Relaxed structures: I4/mcm Fe2B(001) on P41212 SiO2(001)

1 cell of Fe2B(001) on 1 of SiO2(001), with [100] along [100]; the film is strained by −2.5% and −2.5% in the plane and +2.8% along its normal. The learned potential PET-MAD placed the film on the substrate, for up to three pairs of terminations. DFT then relaxed up to 6 Å on each side of the interface, with the rest of the substrate held and the rest of the film rigid, and the same atoms of each slab alone.

The interface (12 B, 24 Fe, 22 O and 11 Si atoms), relaxed in r2SCAN+rVV10:
69
Lattice="4.9536 0 0 0 4.9536 0 0 0 44.8" pbc="T T F"
O 4.165 1.311 6.742
Si 0.475 0.944 7.487
O 1.103 4.433 7.654
O 1.343 1.916 8.423
Si 1.529 3.457 8.873
O 3.064 3.668 9.31
O 0.587 3.775 10.152
Si 4 3.99 10.585
O 3.791 0.576 11.023
O 3.651 3.046 11.843
Si 3.441 1.513 12.293
O 1.908 1.302 12.743
O 4.385 1.174 13.557
Si 0.964 0.964 14.007
O 1.174 4.385 14.457
O 1.302 1.908 15.271
Si 1.513 3.441 15.72
O 3.046 3.651 16.17
O 0.569 3.779 16.984
Si 3.989 3.989 17.434
O 3.779 0.569 17.884
O 3.651 3.046 18.698
Si 3.441 1.513 19.148
O 1.905 1.288 19.588
O 4.38 1.181 20.419
Si 0.962 0.943 20.85
O 1.139 4.35 21.28
O 1.346 1.873 22.114
Si 1.549 3.418 22.532
O 3.089 3.693 22.931
O 0.602 3.728 23.825
Si 3.964 3.976 24.284
O 3.905 0.642 24.686
Fe 0.247 0.982 26.142
Fe 0.958 3.389 26.123
Fe 2.65 0.194 26.226
Fe 3.423 2.747 26.214
B 1.837 1.831 27.304
B 4.334 4.296 27.352
Fe 1.024 0.179 28.334
Fe 0.203 2.655 28.345
Fe 3.505 1.006 28.355
Fe 2.664 3.476 28.365
B 1.848 1.819 29.418
B 4.322 4.303 29.408
Fe 2.674 0.173 30.506
Fe 0.201 0.993 30.501
Fe 3.497 2.653 30.512
Fe 1.016 3.469 30.504
B 1.848 1.826 31.58
B 4.325 4.303 31.58
Fe 1.021 0.176 32.666
Fe 3.498 0.998 32.666
Fe 0.199 2.653 32.666
Fe 2.676 3.475 32.666
B 1.848 1.826 33.752
B 4.325 4.303 33.752
Fe 2.676 0.176 34.837
Fe 0.199 0.998 34.837
Fe 3.498 2.653 34.837
Fe 1.021 3.475 34.837
B 1.848 1.826 35.923
B 4.325 4.303 35.923
Fe 1.021 0.176 37.008
Fe 3.498 0.998 37.008
Fe 0.199 2.653 37.008
Fe 2.676 3.475 37.008
B 1.848 1.826 38.094
B 4.325 4.303 38.094

The strained slab of I4/mcm Fe2B(001) alone (12 B and 24 Fe atoms), relaxed in r2SCAN+rVV10:
36
Lattice="4.9536 0 0 0 4.9536 0 0 0 25.6" pbc="T T F"
Fe 2.725 0.017 6.855
Fe 0.249 0.757 6.855
Fe 3.466 2.493 6.856
Fe 0.989 3.234 6.855
B 1.857 1.626 7.954
B 4.334 4.102 7.953
Fe 3.507 0.798 9.02
Fe 0.207 2.453 9.02
Fe 2.684 3.275 9.02
Fe 1.03 4.929 9.02
B 1.857 1.625 10.091
B 4.334 4.102 10.092
Fe 0.208 0.797 11.18
Fe 3.506 2.453 11.18
Fe 1.029 3.274 11.18
Fe 2.685 4.93 11.18
B 1.857 1.625 12.257
B 4.334 4.102 12.257
Fe 3.506 0.798 13.343
Fe 0.207 2.453 13.343
Fe 2.684 3.275 13.343
Fe 1.03 4.93 13.343
B 1.857 1.625 14.428
B 4.334 4.102 14.428
Fe 0.207 0.798 15.514
Fe 3.506 2.453 15.514
Fe 1.03 3.275 15.514
Fe 2.684 4.93 15.514
B 1.857 1.625 16.6
B 4.334 4.102 16.6
Fe 3.506 0.798 17.685
Fe 0.207 2.453 17.685
Fe 2.684 3.275 17.685
Fe 1.03 4.93 17.685
B 1.857 1.625 18.771
B 4.334 4.102 18.771

The interface (12 B, 24 Fe, 22 O and 11 Si atoms), relaxed in r2SCAN+rVV10:
69
Lattice="4.9536 0 0 0 4.9536 0 0 0 44.8" pbc="T T F"
O 3.043 1.301 6.537
Si 1.907 0.943 7.463
O 1.261 4.457 7.763
O 1.221 1.936 8.534
Si 1.504 3.454 9.009
O 3.039 3.633 9.482
O 0.56 3.786 10.27
Si 3.986 3.989 10.737
O 3.769 0.571 11.181
O 3.651 3.046 12.002
Si 3.441 1.513 12.452
O 1.908 1.302 12.902
O 4.385 1.174 13.716
Si 0.964 0.964 14.165
O 1.174 4.385 14.615
O 1.302 1.908 15.43
Si 1.513 3.441 15.879
O 3.046 3.651 16.329
O 0.569 3.779 17.143
Si 3.989 3.989 17.593
O 3.779 0.569 18.043
O 3.651 3.046 18.857
Si 3.441 1.513 19.307
O 1.902 1.31 19.748
O 4.378 1.167 20.575
Si 0.962 0.953 21.01
O 1.188 4.368 21.438
O 1.307 1.891 22.28
Si 1.566 3.431 22.692
O 3.111 3.654 23.1
O 0.62 3.791 23.98
Si 4.004 3.464 24.46
O 3.986 1.846 24.893
Fe 0.327 1.545 26.343
Fe 1.028 4.083 26.3
Fe 2.728 2.333 26.424
Fe 3.491 4.735 26.377
B 1.915 0.694 27.486
B 4.412 3.187 27.537
Fe 3.583 1.52 28.541
Fe 1.103 2.348 28.523
Fe 2.743 4.007 28.545
Fe 0.282 4.825 28.526
B 1.925 0.707 29.605
B 4.399 3.178 29.591
Fe 0.276 1.534 30.686
Fe 2.75 2.354 30.69
Fe 1.091 4.011 30.687
Fe 3.574 4.827 30.696
B 1.925 0.702 31.764
B 4.402 3.178 31.764
Fe 3.574 1.529 32.85
Fe 1.098 2.351 32.85
Fe 2.752 4.006 32.85
Fe 0.276 4.828 32.85
B 1.925 0.702 33.935
B 4.402 3.178 33.935
Fe 0.276 1.529 35.021
Fe 2.752 2.351 35.021
Fe 1.098 4.006 35.021
Fe 3.574 4.828 35.021
B 1.925 0.702 36.106
B 4.402 3.178 36.106
Fe 3.574 1.529 37.192
Fe 1.098 2.351 37.192
Fe 2.752 4.006 37.192
Fe 0.276 4.828 37.192
B 1.925 0.702 38.277
B 4.402 3.178 38.277

The interface (12 B, 24 Fe, 22 O and 11 Si atoms), relaxed in r2SCAN+rVV10:
69
Lattice="4.9536 0 0 0 4.9536 0 0 0 44.8" pbc="T T F"
O 4.165 1.311 7.12
Si 0.475 0.944 7.865
O 1.103 4.433 8.032
O 1.343 1.916 8.801
Si 1.529 3.457 9.251
O 3.064 3.668 9.688
O 0.587 3.775 10.53
Si 4 3.99 10.963
O 3.791 0.576 11.401
O 3.651 3.046 12.221
Si 3.441 1.513 12.671
O 1.908 1.302 13.121
O 4.385 1.174 13.935
Si 0.964 0.964 14.385
O 1.174 4.385 14.835
O 1.302 1.908 15.649
Si 1.513 3.441 16.099
O 3.046 3.651 16.548
O 0.569 3.779 17.362
Si 3.989 3.989 17.812
O 3.779 0.569 18.262
O 3.651 3.046 19.076
Si 3.441 1.513 19.526
O 1.899 1.339 19.967
O 4.377 1.133 20.784
Si 0.964 0.963 21.229
O 1.254 4.383 21.644
O 1.256 1.915 22.497
Si 1.608 3.43 22.892
O 3.135 3.522 23.374
O 0.66 3.939 24.159
O 3.692 0.792 24.548
Si 3.914 4.082 24.709
B 0.954 3.852 25.708
B 3.532 1.484 25.753
Fe 1.804 2.275 26.729
Fe 4.293 3.074 26.679
Fe 0.218 0.561 26.804
Fe 2.533 4.683 26.756
B 3.463 1.388 27.689
B 0.956 3.853 27.935
Fe 1.834 0.581 28.897
Fe 0.117 2.187 28.88
Fe 2.65 3.004 28.898
Fe 4.242 4.708 28.897
B 0.973 3.856 29.922
B 3.459 1.381 30.039
Fe 0.151 0.549 31.052
Fe 1.806 2.204 31.052
Fe 4.282 3.026 31.052
Fe 2.628 4.681 31.052
B 3.455 1.377 32.138
B 0.978 3.854 32.138
Fe 1.806 0.549 33.223
Fe 0.151 2.204 33.223
Fe 2.628 3.026 33.223
Fe 4.282 4.681 33.223
B 3.455 1.377 34.309
B 0.978 3.854 34.309
Fe 0.151 0.549 35.394
Fe 1.806 2.204 35.394
Fe 4.282 3.026 35.394
Fe 2.628 4.681 35.394
B 3.455 1.377 36.48
B 0.978 3.854 36.48
Fe 1.806 0.549 37.565
Fe 0.151 2.204 37.565
Fe 2.628 3.026 37.565
Fe 4.282 4.681 37.565

The strained slab of I4/mcm Fe2B(001) alone (12 B and 24 Fe atoms), relaxed in r2SCAN+rVV10:
36
Lattice="4.9536 0 0 0 4.9536 0 0 0 25.6" pbc="T T F"
B 3.382 1.542 7.188
B 0.905 4.019 7.188
Fe 0.07 0.707 7.909
Fe 1.741 2.378 7.909
Fe 4.218 3.184 7.909
Fe 2.547 4.855 7.909
B 3.382 1.543 9.06
B 0.905 4.019 9.06
Fe 1.732 0.716 10.095
Fe 0.079 2.369 10.095
Fe 2.555 3.193 10.095
Fe 4.209 4.846 10.095
B 3.382 1.543 11.179
B 0.905 4.019 11.179
Fe 0.078 0.715 12.257
Fe 1.733 2.37 12.257
Fe 4.209 3.192 12.257
Fe 2.555 4.847 12.257
B 3.382 1.543 13.343
B 0.905 4.019 13.343
Fe 1.733 0.715 14.428
Fe 0.078 2.37 14.428
Fe 2.555 3.192 14.428
Fe 4.209 4.847 14.428
B 3.382 1.543 15.514
B 0.905 4.019 15.514
Fe 0.078 0.715 16.6
Fe 1.733 2.37 16.6
Fe 4.209 3.192 16.6
Fe 2.555 4.847 16.6
B 3.382 1.543 17.685
B 0.905 4.019 17.685
Fe 1.733 0.715 18.771
Fe 0.078 2.37 18.771
Fe 2.555 3.192 18.771
Fe 4.209 4.847 18.771
